Relaxed structures from a DFT study of C on O's site in a stack of orthorhombic Hf0.5Zr0.5O2 between TiN(111) electrodes

They can include metastable forms and reference structures, such as a clean host or a free molecule. Learned potentials proposed many of the starting structures, and made any amorphous part.

A periodic cell (CHf36N60O143Ti80Zr36, net moment 1.1 μB), relaxed in r2SCAN:
356
Lattice="15.1531 0 0 0 10.5307 0 -2.4378 1.1262 24.9902" pbc="T T T"
Ti 8.752 0.146 0.002
Ti 11.782 0.078 0
Ti 5.65 0.168 -0.001
Ti 1.099 2.747 0.049
Ti 4.086 2.841 0.029
Ti 10.161 2.758 0.018
Ti 1.1 8.017 0.045
Ti 4.102 8.103 0.02
Ti 10.236 8.084 -0.002
Ti 2.671 0.166 0.088
Ti 2.658 5.424 0.075
N 10.222 6.292 1.002
N 1.115 1.014 1.149
N 10.253 1.016 1.091
N 13.259 1.046 1.1
N 4.155 1.073 1.131
N 7.183 1.079 1.052
N 2.601 3.664 1.148
N 5.649 3.716 1.08
N 8.694 3.691 1.063
N 11.728 3.66 1.069
N 14.743 3.659 1.105
N 1.117 6.282 1.147
N 4.144 6.332 1.13
N 7.176 6.339 1.068
N 13.242 6.291 1.075
N 8.696 8.933 1.069
N 11.745 8.909 1.096
N 14.757 8.931 1.129
N 5.657 8.977 1.102
N 2.606 8.933 1.151
Ti 10.218 4.574 2.247
Ti 8.694 7.181 2.235
Ti 2.624 1.933 2.349
Ti 5.655 1.943 2.275
Ti 8.687 1.926 2.275
Ti 11.741 1.923 2.277
Ti 14.75 1.909 2.33
Ti 1.12 4.548 2.334
Ti 13.251 4.529 2.284
Ti 4.144 4.562 2.331
Ti 7.184 4.552 2.26
Ti 2.62 7.199 2.348
Ti 5.663 7.216 2.269
Ti 11.735 7.186 2.266
Ti 14.747 7.167 2.328
Ti 1.105 9.818 2.338
Ti 4.158 9.83 2.333
Ti 7.188 9.823 2.266
Ti 10.22 9.831 2.3
Ti 13.248 9.791 2.3
N 5.668 0.188 3.526
N 8.708 0.173 3.507
N 11.734 0.162 3.535
N 7.188 2.809 3.506
N 10.221 2.8 3.509
N 13.232 2.795 3.546
N 5.669 5.449 3.522
N 8.706 5.439 3.497
N 11.725 5.427 3.513
N 7.192 8.067 3.507
N 10.219 8.056 3.51
N 14.75 0.163 3.574
N 1.107 2.793 3.588
N 4.142 2.805 3.564
N 2.622 5.422 3.578
N 14.745 5.423 3.565
N 1.107 8.057 3.583
N 4.145 8.063 3.557
N 13.233 8.055 3.552
N 2.626 10.689 3.582
Ti 7.194 1.031 4.722
Ti 8.726 3.681 4.712
Ti 7.186 6.3 4.725
Ti 8.705 8.944 4.721
Ti 13.22 1.021 4.803
Ti 4.134 1.061 4.798
Ti 10.214 1.057 4.761
Ti -0.422 3.672 4.788
Ti 2.636 3.693 4.835
Ti 5.681 3.658 4.759
Ti 11.711 3.679 4.787
Ti 1.116 6.277 4.836
Ti 4.136 6.298 4.795
Ti 10.209 6.329 4.751
Ti 13.212 6.286 4.791
Ti -0.403 8.942 4.798
Ti 5.67 8.944 4.758
Ti 11.716 8.941 4.797
Ti 2.649 8.953 4.828
Ti 1.13 1.027 4.856
N 5.707 1.931 5.94
N 8.7 1.924 5.934
N 10.204 4.541 5.938
N 7.21 4.577 5.908
N 5.707 7.196 5.929
N 8.702 7.179 5.932
N 10.204 9.805 5.944
N 7.2 9.855 5.91
N -0.426 1.91 6.009
N 2.645 1.882 6.035
N 11.719 1.947 5.973
N 1.111 4.547 6.022
N 4.183 4.527 5.98
N 13.18 4.585 6.007
N -0.435 7.175 5.998
N 2.64 7.155 6.002
N 11.717 7.21 5.972
N 1.109 9.812 6.017
N 4.178 9.801 5.981
N 13.181 9.848 6.011
Ti 7.216 2.856 7.032
Ti 7.231 8.118 7.019
Ti 5.676 10.72 7.023
Ti 1.096 2.809 7.138
Ti 4.229 2.769 7.135
Ti 10.208 2.769 7.12
Ti 13.249 2.853 7.096
Ti -0.468 5.415 7.119
Ti 8.706 5.406 7.058
Ti 5.65 5.456 7.066
Ti 11.627 5.501 7.098
Ti 4.256 7.97 7.148
Ti 10.205 8.036 7.121
Ti 1.092 8.056 7.127
Ti 13.247 8.118 7.097
Ti -0.475 10.675 7.128
Ti 8.703 10.679 7.063
Ti 11.628 10.772 7.106
Ti 2.731 5.408 7.228
Ti 2.698 10.564 7.216
O 5.826 3.669 8.192
O 5.834 9.007 8.159
O 1.161 6.368 8.349
O 1.219 1.095 8.369
O -0.56 3.503 8.445
O 8.703 3.607 8.437
O -0.554 8.759 8.443
O 8.698 8.878 8.439
O 4.258 0.943 8.496
O 9.951 1.018 8.484
C 4.306 6.309 8.488
O 9.946 6.28 8.49
Zr 2.676 2.275 9.556
Zr 10.441 4.497 9.595
Zr 0.707 4.726 9.587
Zr 2.687 7.466 9.569
Zr 10.437 9.763 9.586
Zr 0.693 9.993 9.594
Zr 8.076 1.885 9.737
Zr 8.075 7.128 9.71
Zr 13.113 1.747 9.827
Zr 4.849 4.597 9.75
Zr 13.106 7.021 9.827
Zr 4.894 9.725 9.806
O 6.629 0.606 10.586
O 6.666 5.872 10.648
O 6.67 3.184 10.73
O 11.738 3.209 10.705
O 6.61 8.47 10.696
O 11.719 8.472 10.709
O 11.704 0.571 10.818
O 11.71 5.837 10.814
O 1.784 0.718 11.011
O 1.369 3.272 10.981
O 1.786 5.982 11.025
O 1.357 8.56 11.004
O 9.156 0.532 11.079
O 9.217 3.148 11.114
O -0.805 5.57 11.065
O 9.176 5.786 11.078
O 9.181 8.403 11.12
O -0.809 10.831 11.069
O 3.981 2.914 11.183
O 3.982 8.205 11.212
O -1.117 2.816 11.454
O 14.023 8.08 11.455
O 4.381 10.721 11.612
O 4.409 5.419 11.7
Hf 7.75 4.495 11.939
Hf 7.738 9.758 11.927
Hf 5.521 1.85 11.993
Hf 10.572 1.855 12.047
Hf 12.904 4.424 12.046
Hf 5.521 7.093 12.001
Hf 10.564 7.118 12.042
Hf 12.893 9.687 12.05
Hf 0.479 1.797 12.209
Hf 2.716 4.434 12.183
Hf 0.478 7.072 12.211
Hf 2.706 9.715 12.175
O 6.894 0.689 13.221
O 6.9 5.955 13.243
O 6.455 8.588 13.243
O 11.897 0.63 13.314
O 6.452 3.325 13.258
O 11.517 3.274 13.286
O 11.898 5.897 13.307
O 11.511 8.541 13.287
O 1.431 3.172 13.476
O 1.771 5.807 13.496
O 1.43 8.44 13.487
O 1.765 11.072 13.496
O 8.852 4.003 13.735
O 8.845 9.274 13.726
O 9.524 1.373 13.79
O 9.526 6.638 13.794
O -0.61 1.29 13.925
O 4.535 1.43 13.914
O -1.259 3.985 13.875
O -0.608 6.557 13.923
O 4.545 6.707 13.942
O -1.261 9.25 13.872
O 3.771 9.242 13.943
O 3.761 3.965 13.963
Zr 5.458 4.887 14.542
Zr 7.829 7.521 14.548
Zr 5.458 10.152 14.543
Zr 12.89 2.215 14.624
Zr 7.829 2.259 14.551
Zr 10.505 4.852 14.588
Zr 12.89 7.482 14.619
Zr 10.496 10.117 14.588
Zr 2.838 2.174 14.74
Zr 2.836 7.445 14.739
Zr 0.396 4.805 14.76
Zr 0.392 10.068 14.762
O 6.864 0.853 15.84
O 6.478 3.499 15.839
O 6.87 6.115 15.844
O 6.476 8.763 15.836
O 11.876 0.857 15.897
O 11.518 3.489 15.874
O 11.879 6.123 15.888
O 11.517 8.755 15.872
O 1.76 0.867 16.018
O 1.427 3.491 16.039
O 1.763 6.135 16.02
O 1.427 8.758 16.043
O 8.873 2.828 16.334
O 8.873 8.095 16.327
O -1.232 2.809 16.413
O 4.442 5.439 16.36
O 9.496 5.44 16.372
O -1.232 8.076 16.411
O 4.439 10.708 16.355
O 9.488 10.712 16.37
O 3.82 2.813 16.47
O -0.625 5.448 16.493
O 3.821 8.087 16.465
O -0.628 10.713 16.494
Hf 5.507 1.899 17.099
Hf 10.509 1.907 17.137
Hf 7.828 4.528 17.121
Hf 5.503 7.163 17.09
Hf 10.513 7.175 17.123
Hf 7.821 9.8 17.118
Hf 2.808 4.549 17.222
Hf 12.858 4.527 17.168
Hf 2.808 9.815 17.222
Hf 12.853 9.793 17.171
Hf 0.415 1.904 17.267
Hf 0.416 7.17 17.271
O 6.501 3.241 18.399
O 11.504 3.272 18.435
O 6.829 5.885 18.42
O 11.856 5.904 18.441
O 6.487 8.511 18.41
O 11.503 8.53 18.43
O 6.827 11.151 18.432
O 1.743 5.821 18.527
O 1.746 11.091 18.523
O 11.849 11.164 18.454
O 1.436 3.194 18.595
O 1.44 8.46 18.597
O 4.441 1.354 18.789
O 4.437 6.622 18.774
O 9.47 1.392 18.879
O -1.265 3.989 18.915
O 3.825 3.968 18.929
O 8.835 4.002 18.917
O 9.471 6.64 18.86
O 3.825 9.239 18.933
O -1.266 9.256 18.915
O 8.835 9.271 18.88
O -0.625 1.354 19.013
O -0.624 6.62 19.015
Zr 7.832 2.234 19.737
Zr 12.862 2.251 19.723
Zr 5.454 4.877 19.663
Zr 10.478 4.896 19.694
Zr 7.834 7.483 19.697
Zr 12.858 7.519 19.72
Zr 5.442 10.153 19.682
Zr 10.463 10.151 19.707
Zr 2.877 2.167 19.776
Zr 0.379 4.816 19.795
Zr 2.891 7.431 19.779
Zr 0.382 10.081 19.791
O 1.699 0.957 21.044
O 6.428 3.552 20.995
O 11.411 3.547 21.06
O 4.199 5.778 21.111
O 1.705 6.22 21.057
O 6.767 6.155 21.091
O 11.879 6.177 21.062
O 6.422 8.791 21.058
O 11.439 8.822 21.055
O 4.184 11.038 21.13
O 6.737 11.432 21.097
O 11.9 11.448 21.088
O 1.406 3.596 21.245
O 1.397 8.859 21.244
O 8.92 8.206 21.325
O -1.263 2.98 21.409
O 3.866 3.088 21.432
O 9.4 5.623 21.377
O -1.256 8.243 21.408
O 3.859 8.339 21.436
O 9.416 10.913 21.366
O 8.844 2.929 21.471
O -0.72 5.527 21.491
O -0.705 10.793 21.495
Hf 7.889 9.802 22.119
Hf 0.282 1.944 22.178
Hf 5.332 1.997 22.217
Hf 7.873 4.62 22.167
Hf 2.85 4.741 22.235
Hf 0.272 7.195 22.189
Hf 5.348 7.228 22.217
Hf 2.831 9.97 22.224
Hf 10.485 2.012 22.267
Hf 12.789 4.643 22.279
Hf 10.465 7.261 22.275
Hf 12.809 9.894 22.263
O 12.21 3.037 23.628
O 4.605 5.679 23.61
O 11.085 5.652 23.589
O 12.232 8.309 23.628
O 10.986 10.943 23.622
O 4.74 11.065 23.648
O 6.353 3.05 23.66
O 1.635 5.745 23.673
O 1.633 11.026 23.662
O 7.775 10.997 23.769
O 0.206 3.046 23.86
O 0.221 8.325 23.86
Ti 10.785 3.921 24.919
Ti 4.734 4.009 24.923
Ti 9.322 6.5 24.921
Ti 6.201 6.575 24.924
Ti 10.85 9.198 24.94
Ti 4.686 9.275 24.922
Ti 12.33 1.291 24.971
Ti 3.23 6.591 24.968
Ti 12.349 6.561 24.956

A periodic cell (CHf36N60O143Ti80Zr36, net moment 1 μB), relaxed in r2SCAN:
356
Lattice="15.1531 0 0 0 10.5307 0 -2.4378 1.1262 24.9902" pbc="T T T"
Ti 8.745 0.146 0.004
Ti 5.647 0.171 0.002
Ti 1.09 2.733 0.045
Ti 4.083 2.846 0.029
Ti 10.163 2.752 0.013
Ti 1.096 8.007 0.044
Ti 4.105 8.094 0.019
Ti 2.671 0.16 0.091
Ti 2.652 5.414 0.074
N 10.221 6.287 0.998
N 1.113 1.004 1.148
N 10.252 1.009 1.088
N 13.257 1.039 1.097
N 4.149 1.071 1.132
N 7.184 1.076 1.05
N 2.594 3.655 1.146
N 5.645 3.695 1.075
N 8.691 3.682 1.065
N 11.721 3.654 1.069
N 14.745 3.654 1.104
N 1.113 6.275 1.145
N 4.141 6.324 1.122
N 7.176 6.338 1.06
N 13.24 6.285 1.07
N 2.596 8.931 1.143
N 8.698 8.931 1.061
N 11.745 8.904 1.094
N 14.757 8.923 1.126
N 5.652 8.971 1.096
Ti 8.686 7.188 2.231
Ti 2.621 1.925 2.342
Ti 5.657 1.927 2.289
Ti 8.689 1.919 2.267
Ti 11.743 1.918 2.273
Ti 14.749 1.901 2.33
Ti 1.117 4.538 2.34
Ti 7.17 4.545 2.252
Ti 13.248 4.522 2.277
Ti 4.147 4.551 2.33
Ti 10.215 4.563 2.251
Ti 2.616 7.198 2.346
Ti 5.654 7.208 2.281
Ti 11.736 7.18 2.258
Ti 14.741 7.158 2.319
Ti 1.1 9.813 2.338
Ti 4.145 9.814 2.333
Ti 7.191 9.812 2.264
Ti 10.223 9.823 2.297
Ti 13.247 9.785 2.294
N 5.661 0.193 3.526
N 8.706 0.17 3.503
N 7.187 2.808 3.499
N 10.222 2.79 3.505
N 13.232 2.782 3.539
N 8.716 5.429 3.484
N 11.727 5.417 3.51
N 5.666 5.455 3.521
N 10.22 8.05 3.504
N 13.231 8.046 3.547
N 7.182 8.059 3.51
N 11.734 10.685 3.534
N 1.099 2.781 3.583
N 4.135 2.8 3.561
N 2.613 5.411 3.579
N 14.737 5.412 3.559
N 1.101 8.05 3.579
N 4.156 8.044 3.569
N 2.619 10.68 3.58
N 14.746 10.685 3.574
Ti 7.253 6.253 4.636
Ti 7.194 1.03 4.728
Ti 8.724 3.672 4.72
Ti 4.082 6.246 4.729
Ti 10.219 6.326 4.742
Ti 5.68 9.02 4.668
Ti 8.698 8.951 4.715
Ti 13.214 1.008 4.804
Ti 4.12 1.05 4.799
Ti 10.214 1.055 4.752
Ti -0.436 3.661 4.789
Ti 2.615 3.678 4.829
Ti 5.662 3.676 4.756
Ti 11.722 3.662 4.779
Ti 1.104 6.27 4.833
Ti 13.209 6.274 4.785
Ti -0.408 8.932 4.793
Ti 2.66 8.94 4.832
Ti 11.713 8.93 4.794
Ti 1.128 1.02 4.858
N 5.707 1.932 5.94
N 8.703 1.914 5.934
N 10.199 4.528 5.947
N 7.19 4.577 5.866
N 8.701 7.185 5.904
N 7.19 9.843 5.899
N 10.198 9.8 5.938
N -0.431 1.901 6.008
N 2.639 1.874 6.041
N 11.721 1.936 5.966
N 1.105 4.536 6.022
N 4.162 4.512 5.974
N 13.179 4.572 6.004
N 2.639 7.147 5.987
N -0.438 7.163 5.993
N 11.721 7.202 5.966
N 1.109 9.8 6.015
N 4.175 9.788 5.971
N 13.18 9.836 6.01
Ti 7.227 2.88 7.018
Ti 5.657 10.707 7.006
Ti 10.22 2.736 7.125
Ti 1.09 2.8 7.14
Ti 4.222 2.768 7.13
Ti 13.247 2.843 7.096
Ti -0.471 5.402 7.117
Ti 8.624 5.429 7.064
Ti 5.708 5.45 7.09
Ti 11.627 5.486 7.077
Ti 1.087 8.046 7.123
Ti 4.23 8.001 7.145
Ti 10.208 8.007 7.113
Ti 7.267 8.113 7.052
Ti 13.254 8.107 7.09
Ti -0.474 10.669 7.126
Ti 8.699 10.677 7.054
Ti 11.623 10.759 7.104
Ti 2.755 5.427 7.209
Ti 2.686 10.529 7.252
N 7.191 6.356 8.133
O 5.819 8.995 8.133
O 5.815 3.675 8.189
O 1.167 6.361 8.34
O 1.204 1.092 8.373
O 8.713 3.615 8.422
O 10.022 6.265 8.431
O 4.26 0.939 8.482
O 9.947 1.024 8.474
O -0.572 3.491 8.455
C 4.245 6.288 8.462
O -0.566 8.738 8.456
O 8.72 8.852 8.459
Zr 2.677 2.266 9.557
Zr 10.444 4.494 9.581
Zr 0.706 4.726 9.583
Zr 2.688 7.478 9.552
Zr 10.44 9.779 9.585
Zr 0.677 9.995 9.602
Zr 8.063 1.897 9.742
Zr 13.113 1.767 9.823
Zr 4.848 4.61 9.754
Zr 13.117 7.045 9.829
Zr 8.059 7.117 9.755
Zr 4.901 9.721 9.799
O 6.63 0.615 10.594
O 6.675 3.194 10.738
O 11.738 3.224 10.703
O 6.612 8.483 10.717
O 11.723 8.487 10.705
O 11.702 0.587 10.817
O 11.719 5.85 10.799
O 6.648 5.877 10.773
O 1.772 0.721 11.015
O 1.372 3.273 10.98
O 1.778 5.983 11.014
O 1.361 8.565 11.001
O 9.153 0.545 11.069
O 9.216 3.16 11.114
O -0.804 5.586 11.065
O 9.183 5.787 11.067
O -0.817 10.85 11.069
O 3.987 2.937 11.17
O 3.988 8.218 11.188
O 9.195 8.431 11.203
O -1.117 2.832 11.455
O 14.029 8.101 11.457
O 4.371 10.74 11.596
O 4.367 5.452 11.694
Hf 7.745 9.767 11.947
Hf 5.517 1.856 11.994
Hf 10.567 1.868 12.045
Hf 12.903 4.439 12.042
Hf 7.747 4.503 11.967
Hf 5.505 7.101 12.04
Hf 10.571 7.127 12.049
Hf 12.889 9.704 12.052
Hf 0.475 1.806 12.21
Hf 2.707 4.442 12.187
Hf 0.48 7.077 12.206
Hf 2.707 9.724 12.168
O 6.889 0.699 13.229
O 11.896 0.644 13.314
O 6.45 3.329 13.268
O 11.515 3.287 13.283
O 11.901 5.908 13.306
O 6.893 5.955 13.3
O 6.457 8.595 13.262
O 11.511 8.553 13.289
O 1.423 3.18 13.48
O 1.767 5.817 13.495
O 1.427 8.452 13.485
O 1.766 11.082 13.497
O 9.521 1.381 13.787
O 8.853 4.008 13.752
O 9.526 6.644 13.794
O 8.831 9.293 13.775
O -0.612 1.298 13.927
O 4.529 1.431 13.911
O -1.263 3.995 13.877
O -0.609 6.566 13.922
O 3.776 9.243 13.932
O -1.265 9.261 13.875
O 3.759 3.971 13.962
O 4.536 6.708 13.961
Zr 12.886 2.224 14.622
Zr 7.829 2.262 14.56
Zr 5.454 4.888 14.568
Zr 10.508 4.861 14.591
Zr 7.828 7.524 14.568
Zr 12.892 7.492 14.621
Zr 10.496 10.127 14.595
Zr 5.459 10.157 14.55
Zr 2.835 2.18 14.74
Zr 2.825 7.456 14.742
Zr 0.393 4.812 14.761
Zr 0.391 10.077 14.761
O 6.862 0.858 15.847
O 6.471 8.769 15.85
O 11.875 0.865 15.898
O 6.48 3.503 15.85
O 11.517 3.494 15.875
O 6.867 6.122 15.873
O 11.88 6.128 15.888
O 11.515 8.761 15.875
O 1.758 0.873 16.019
O 1.425 3.496 16.04
O 1.761 6.14 16.02
O 1.425 8.764 16.042
O 8.871 2.831 16.344
O 8.869 8.096 16.349
O -1.234 2.814 16.413
O 4.441 5.44 16.379
O 9.497 5.444 16.375
O -1.234 8.081 16.414
O 4.436 10.714 16.357
O 9.489 10.718 16.379
O 3.821 2.818 16.469
O -0.626 5.453 16.494
O 3.817 8.092 16.466
O -0.629 10.717 16.496
Hf 5.505 1.903 17.106
Hf 10.509 1.913 17.141
Hf 7.828 4.535 17.132
Hf 5.497 7.171 17.104
Hf 10.515 7.179 17.128
Hf 7.822 9.804 17.126
Hf 12.858 4.531 17.168
Hf 2.804 4.551 17.227
Hf 2.806 9.82 17.225
Hf 12.853 9.798 17.173
Hf 0.412 1.909 17.267
Hf 0.414 7.174 17.273
O 6.499 3.245 18.407
O 11.503 3.278 18.437
O 6.829 5.889 18.435
O 11.858 5.909 18.441
O 6.485 8.516 18.42
O 11.502 8.536 18.433
O 6.825 11.155 18.437
O 1.741 5.827 18.528
O 1.744 11.097 18.526
O 11.849 11.17 18.456
O 1.434 3.198 18.596
O 1.438 8.466 18.597
O 4.439 1.355 18.793
O 4.436 6.627 18.786
O 9.472 1.397 18.886
O -1.266 3.992 18.915
O 3.822 3.969 18.934
O 8.835 4.005 18.925
O 9.474 6.643 18.866
O 3.823 9.242 18.934
O -1.266 9.259 18.917
O 8.832 9.277 18.892
O -0.625 1.357 19.015
O -0.624 6.624 19.016
Zr 7.832 2.236 19.742
Zr 12.861 2.253 19.724
Zr 5.451 4.878 19.671
Zr 10.48 4.901 19.697
Zr 7.834 7.484 19.702
Zr 12.857 7.523 19.723
Zr 5.442 10.152 19.685
Zr 10.464 10.156 19.71
Zr 2.873 2.168 19.777
Zr 0.378 4.818 19.796
Zr 2.886 7.436 19.783
Zr 0.382 10.083 19.793
O 1.698 0.956 21.049
O 6.426 3.554 21.004
O 11.41 3.548 21.061
O 4.199 5.775 21.119
O 1.704 6.219 21.058
O 6.766 6.157 21.097
O 11.879 6.179 21.063
O 6.421 8.791 21.063
O 11.438 8.824 21.057
O 4.183 11.036 21.132
O 6.736 11.432 21.099
O 11.9 11.45 21.088
O 1.403 3.595 21.244
O 1.397 8.858 21.245
O 8.92 8.205 21.331
O -1.265 2.979 21.411
O 3.862 3.085 21.435
O 9.401 5.625 21.379
O -1.257 8.243 21.411
O 3.859 8.34 21.436
O 9.415 10.915 21.369
O 8.843 2.93 21.475
O -0.721 5.525 21.491
O -0.707 10.791 21.497
Hf 7.889 9.802 22.12
Hf 0.278 1.943 22.179
Hf 5.328 1.994 22.216
Hf 7.874 4.624 22.169
Hf 2.846 4.738 22.235
Hf 0.27 7.193 22.191
Hf 5.347 7.228 22.22
Hf 2.832 9.969 22.228
Hf 10.485 2.013 22.268
Hf 12.788 4.642 22.28
Hf 10.466 7.263 22.277
Hf 12.807 9.894 22.266
O 12.212 3.033 23.626
O 11.085 5.646 23.588
O 4.603 5.678 23.613
O 12.227 8.303 23.626
O 10.989 10.937 23.618
O 4.729 11.062 23.648
O 6.345 3.038 23.667
O 1.63 5.738 23.673
O 1.634 11.021 23.667
O 7.77 10.992 23.771
O 0.209 3.039 23.864
O 0.22 8.322 23.862
Ti 10.78 3.911 24.916
Ti 4.741 4.009 24.92
Ti 9.325 6.49 24.917
Ti 6.205 6.562 24.923
Ti 10.846 9.197 24.936
Ti 4.68 9.267 24.922
Ti 9.337 1.199 24.987
Ti 12.33 1.288 24.967
Ti 3.233 6.593 24.965
Ti 12.344 6.554 24.953
Ti 7.8 9.204 24.987
